Relaxed structures from a DFT study of Al(acac) adsorbed on Al/Sc-terminated Al3Sc(111)

They can include metastable forms and reference structures, such as a clean host or a free molecule. Learned potentials proposed many of the starting structures, and made any amorphous part.

A slab (Al49C5H7O2Sc16), relaxed in rev-vdW-DF2 with the first 32 atoms held:
79
Lattice="11.5808 0 0 -5.7904 10.0292 0 0 0 27.5" pbc="T T F"
Sc 0 0 6
Al 2.895 0 6
Sc 5.79 0 6
Al 8.686 0 6
Al -1.448 2.507 6
Al 1.448 2.507 6
Al 4.343 2.507 6
Al 7.238 2.507 6
Sc -2.895 5.015 6
Al 0 5.015 6
Sc 2.895 5.015 6
Al 5.79 5.015 6
Al -4.343 7.522 6
Al -1.448 7.522 6
Al 1.448 7.522 6
Al 4.343 7.522 6
Al 1.448 0.836 8.364
Al 4.343 0.836 8.364
Al 7.238 0.836 8.364
Al 10.133 0.836 8.364
Sc 0 3.343 8.364
Al 2.895 3.343 8.364
Sc 5.79 3.343 8.364
Al 8.686 3.343 8.364
Al -1.448 5.85 8.364
Al 1.448 5.85 8.364
Al 4.343 5.85 8.364
Al 7.238 5.85 8.364
Sc -2.895 8.358 8.364
Al 0 8.358 8.364
Sc 2.895 8.358 8.364
Al 5.79 8.358 8.364
Sc 2.905 1.666 10.705
Sc 8.679 1.673 10.719
Sc -0.005 6.7 10.706
Sc 5.786 6.688 10.708
Al -0.013 1.7 10.767
Al 5.792 1.708 10.767
Al -1.435 4.16 10.768
Al 1.423 4.168 10.792
Al 4.346 4.181 10.783
Al 7.197 4.162 10.777
Al -2.904 6.72 10.764
Al 2.894 6.699 10.786
Al -4.325 9.176 10.758
Al -1.478 9.177 10.767
Al 1.473 9.183 10.763
Al 4.305 9.174 10.772
Sc 5.797 0.007 13.054
Al 1.545 2.349 13.126
Sc 8.67 5.019 13.071
Al -0.09 5.169 13.115
Sc 5.785 10.015 13.065
Al -1.435 2.523 13.236
Al 4.415 2.511 13.193
Sc 2.874 5.005 13.222
Al 5.794 4.992 13.215
Al 4.33 7.541 13.222
Al -1.489 7.561 13.24
Al 1.476 7.588 13.196
Al -2.891 9.964 13.223
Al 7.233 2.514 13.266
Al -4.341 7.53 13.25
Al 2.894 10.018 13.252
Al 0.896 3.872 15.064
O 2.494 4.779 15.496
H 5.029 5.161 16.225
H 4.175 6.701 16.235
C 2.96 5.017 16.701
O 0.392 3.574 16.756
C 4.255 5.735 16.77
C 1.042 3.922 17.845
C 2.259 4.605 17.846
H 4.58 5.908 17.802
H 2.703 4.838 18.811
H 0.252 2.423 19.137
C 0.369 3.519 19.116
H -0.646 3.944 19.145
H 0.927 3.842 20.001

A slab (Al49C5H7O2Sc16), relaxed in rev-vdW-DF2 with the first 32 atoms held:
79
Lattice="11.5808 0 0 -5.7904 10.0292 0 0 0 27.5" pbc="T T F"
Sc 0 0 6
Al 2.895 0 6
Sc 5.79 0 6
Al 8.686 0 6
Al -1.448 2.507 6
Al 1.448 2.507 6
Al 4.343 2.507 6
Al 7.238 2.507 6
Sc -2.895 5.015 6
Al 0 5.015 6
Sc 2.895 5.015 6
Al 5.79 5.015 6
Al -4.343 7.522 6
Al -1.448 7.522 6
Al 1.448 7.522 6
Al 4.343 7.522 6
Al 1.448 0.836 8.364
Al 4.343 0.836 8.364
Al 7.238 0.836 8.364
Al 10.133 0.836 8.364
Sc 0 3.343 8.364
Al 2.895 3.343 8.364
Sc 5.79 3.343 8.364
Al 8.686 3.343 8.364
Al -1.448 5.85 8.364
Al 1.448 5.85 8.364
Al 4.343 5.85 8.364
Al 7.238 5.85 8.364
Sc -2.895 8.358 8.364
Al 0 8.358 8.364
Sc 2.895 8.358 8.364
Al 5.79 8.358 8.364
Sc 2.896 1.666 10.704
Sc 8.677 1.677 10.704
Al -1.452 4.163 10.743
Sc -0.002 6.687 10.717
Sc 5.796 6.689 10.704
Al 1.459 9.206 10.743
Al -0.003 1.71 10.772
Al 5.782 1.711 10.778
Al 1.442 4.168 10.791
Al 4.343 4.179 10.797
Al 7.2 4.167 10.778
Al -2.895 6.718 10.775
Al 2.902 6.697 10.791
Al -4.317 9.179 10.762
Al -1.475 9.178 10.775
Al 4.308 9.177 10.772
Sc 5.791 0.007 13.076
Al -0.07 4.904 13.11
Sc 8.68 5.011 13.075
Al 1.509 7.639 13.108
Sc -5.779 10.024 13.051
Al 8.699 0.009 13.235
Al 1.442 2.46 13.226
Al 4.36 2.514 13.213
Al 10.132 2.492 13.235
Al 5.794 4.997 13.212
Al -4.312 7.54 13.245
Al 4.381 7.552 13.225
Al -2.895 9.995 13.245
Al 7.225 2.515 13.263
Sc 2.872 5.029 13.251
Al -1.413 7.502 13.27
Al 0.883 6.179 15.145
O 2.497 5.248 15.517
H 5.04 4.804 16.146
H 4.164 3.28 16.155
C 4.277 4.232 16.711
C 2.994 4.969 16.703
O 0.453 6.436 16.869
H 4.637 4.03 17.726
C 2.334 5.358 17.878
C 1.128 6.055 17.931
H 2.805 5.093 18.824
C 0.496 6.432 19.231
H -0.514 5.997 19.289
H 0.371 7.525 19.275
H 1.087 6.098 20.091

A slab (Al49C5H7O2Sc16), relaxed in rev-vdW-DF2 with the first 32 atoms held:
79
Lattice="11.5808 0 0 -5.7904 10.0292 0 0 0 27.5" pbc="T T F"
Sc 0 0 6
Al 2.895 0 6
Sc 5.79 0 6
Al 8.686 0 6
Al -1.448 2.507 6
Al 1.448 2.507 6
Al 4.343 2.507 6
Al 7.238 2.507 6
Sc -2.895 5.015 6
Al 0 5.015 6
Sc 2.895 5.015 6
Al 5.79 5.015 6
Al -4.343 7.522 6
Al -1.448 7.522 6
Al 1.448 7.522 6
Al 4.343 7.522 6
Al 1.448 0.836 8.364
Al 4.343 0.836 8.364
Al 7.238 0.836 8.364
Al 10.133 0.836 8.364
Sc 0 3.343 8.364
Al 2.895 3.343 8.364
Sc 5.79 3.343 8.364
Al 8.686 3.343 8.364
Al -1.448 5.85 8.364
Al 1.448 5.85 8.364
Al 4.343 5.85 8.364
Al 7.238 5.85 8.364
Sc -2.895 8.358 8.364
Al 0 8.358 8.364
Sc 2.895 8.358 8.364
Al 5.79 8.358 8.364
Al -0.018 1.684 10.746
Sc 2.894 1.673 10.714
Al 5.806 1.68 10.741
Sc 8.684 1.668 10.703
Sc -0.005 6.694 10.704
Sc 5.794 6.696 10.702
Al -1.421 4.167 10.768
Al 1.434 4.185 10.794
Al 4.349 4.188 10.788
Al 7.202 4.163 10.776
Al -2.896 6.724 10.767
Al 2.893 6.695 10.802
Al -4.319 9.184 10.774
Al -1.474 9.181 10.775
Al 1.472 9.176 10.775
Al 4.312 9.176 10.778
Sc 5.794 0.003 13.082
Sc 11.577 0.001 13.075
Al 1.319 2.506 13.116
Al 4.48 2.515 13.087
Sc -2.894 5.031 13.053
Al 7.268 2.52 13.239
Al 10.116 2.527 13.226
Al -0.041 5.029 13.217
Al 5.826 5.031 13.218
Al 1.456 7.544 13.218
Al 4.344 7.539 13.218
Al 2.892 0.038 13.268
Sc 2.899 4.989 13.256
Al -1.465 7.543 13.253
Al -4.319 7.557 13.25
Al 2.891 10.011 13.25
Al 2.931 2.662 15.135
O 2.936 4.524 15.516
H 3.892 6.933 16.134
H 2.135 6.958 16.192
C 3.007 5.087 16.704
C 3.026 6.567 16.72
O 2.981 2.153 16.855
H 3.068 6.973 17.737
C 3.06 2.921 17.919
C 3.072 4.314 17.873
H 3.136 4.849 18.819
H 4.013 1.511 19.202
C 3.136 2.178 19.213
H 2.251 1.531 19.318
H 3.201 2.851 20.075

A slab (Al49C5H7O2Sc16), relaxed in rev-vdW-DF2 with the first 32 atoms held:
79
Lattice="11.5808 0 0 -5.7904 10.0292 0 0 0 27.5" pbc="T T F"
Sc 0 0 6
Al 2.895 0 6
Sc 5.79 0 6
Al 8.686 0 6
Al -1.448 2.507 6
Al 1.448 2.507 6
Al 4.343 2.507 6
Al 7.238 2.507 6
Sc -2.895 5.015 6
Al 0 5.015 6
Sc 2.895 5.015 6
Al 5.79 5.015 6
Al -4.343 7.522 6
Al -1.448 7.522 6
Al 1.448 7.522 6
Al 4.343 7.522 6
Al 1.448 0.836 8.364
Al 4.343 0.836 8.364
Al 7.238 0.836 8.364
Al 10.133 0.836 8.364
Sc 0 3.343 8.364
Al 2.895 3.343 8.364
Sc 5.79 3.343 8.364
Al 8.686 3.343 8.364
Al -1.448 5.85 8.364
Al 1.448 5.85 8.364
Al 4.343 5.85 8.364
Al 7.238 5.85 8.364
Sc -2.895 8.358 8.364
Al 0 8.358 8.364
Sc 2.895 8.358 8.364
Al 5.79 8.358 8.364
Sc 2.895 1.672 10.72
Sc 8.673 1.667 10.705
Sc -0.002 6.699 10.705
Sc 5.786 6.689 10.708
Al 0.007 1.699 10.766
Al 5.783 1.709 10.767
Al -1.429 4.169 10.796
Al 1.428 4.16 10.766
Al 4.373 4.165 10.768
Al 7.224 4.178 10.789
Al -2.901 6.699 10.789
Al 2.897 6.718 10.76
Al -4.315 9.174 10.768
Al -1.483 9.181 10.767
Al 1.471 9.18 10.763
Al 4.316 9.176 10.76
Sc 5.779 0.007 13.051
Al 10.038 2.359 13.12
Sc 2.909 5.02 13.065
Al 0.081 5.171 13.119
Sc 5.793 10.015 13.065
Al 1.44 2.512 13.24
Al 7.168 2.5 13.206
Sc -2.877 5.004 13.224
Al 5.778 4.992 13.217
Al -4.329 7.545 13.217
Al -1.476 7.586 13.206
Al 1.487 7.565 13.237
Al 2.878 9.974 13.237
Al 4.353 2.524 13.252
Al 4.339 7.524 13.253
Al -2.905 10.013 13.252
Al -0.902 3.865 15.066
O -2.496 4.783 15.492
H 6.561 5.215 16.216
H 7.436 6.741 16.215
C 8.627 5.045 16.695
O -0.4 3.578 16.76
C 7.343 5.782 16.758
C -1.042 3.947 17.846
C -2.252 4.641 17.843
H 7.02 5.968 17.788
H -2.69 4.893 18.807
H -0.233 2.467 19.149
C -0.364 3.56 19.121
H 0.645 4 19.148
H -0.927 3.883 20.004

A slab (Al49C5H7O2Sc16), relaxed in rev-vdW-DF2 with the first 32 atoms held:
79
Lattice="11.5808 0 0 -5.7904 10.0292 0 0 0 27.5" pbc="T T F"
Sc 0 0 6
Al 2.895 0 6
Sc 5.79 0 6
Al 8.686 0 6
Al -1.448 2.507 6
Al 1.448 2.507 6
Al 4.343 2.507 6
Al 7.238 2.507 6
Sc -2.895 5.015 6
Al 0 5.015 6
Sc 2.895 5.015 6
Al 5.79 5.015 6
Al -4.343 7.522 6
Al -1.448 7.522 6
Al 1.448 7.522 6
Al 4.343 7.522 6
Al 1.448 0.836 8.364
Al 4.343 0.836 8.364
Al 7.238 0.836 8.364
Al 10.133 0.836 8.364
Sc 0 3.343 8.364
Al 2.895 3.343 8.364
Sc 5.79 3.343 8.364
Al 8.686 3.343 8.364
Al -1.448 5.85 8.364
Al 1.448 5.85 8.364
Al 4.343 5.85 8.364
Al 7.238 5.85 8.364
Sc -2.895 8.358 8.364
Al 0 8.358 8.364
Sc 2.895 8.358 8.364
Al 5.79 8.358 8.364
Al 0.022 1.638 10.713
Sc 2.907 1.667 10.705
Al 5.772 1.697 10.744
Al -1.444 4.199 10.737
Sc -0.001 6.694 10.703
Al 2.883 6.711 10.738
Sc 5.777 6.695 10.736
Al -1.508 9.161 10.746
Al 1.408 9.187 10.711
Sc 8.673 1.669 10.778
Al 1.406 4.152 10.777
Al 4.367 4.174 10.77
Al 7.203 4.168 10.81
Al -2.901 6.688 10.796
Al -4.339 9.187 10.785
Al 4.308 9.177 10.835
Al -1.184 2.637 12.916
Sc 2.915 5.047 13.037
Sc -0.078 10.016 13.017
Al 2.714 9.947 13.141
Al 1.526 2.559 13.208
Sc 8.713 4.933 13.16
Al -4.26 7.493 13.182
Al 1.445 7.527 13.172
Al -2.907 9.982 13.197
Sc 5.761 10.028 13.243
Al 4.313 2.53 13.253
Al 7.069 2.5 13.329
Al 5.777 5.028 13.274
Al 0.056 5.056 13.275
Al -1.464 7.496 13.26
Al 4.336 7.555 13.261
O 9.053 0.138 14.94
Al 9.086 2.009 15.064
C 4.393 9.278 15.216
C 11.357 0.01 15.679
H 3.104 7.614 15.821
H -5.093 9.455 15.797
C 3.961 8.196 16.193
C -0.216 1.267 16.27
O 10.299 2.05 16.394
H 1.239 2.826 16.445
H 4.794 7.503 16.387
H 1.903 1.183 16.717
C 1.032 1.833 16.875
H 3.671 8.668 17.15
H 0.87 1.976 17.955
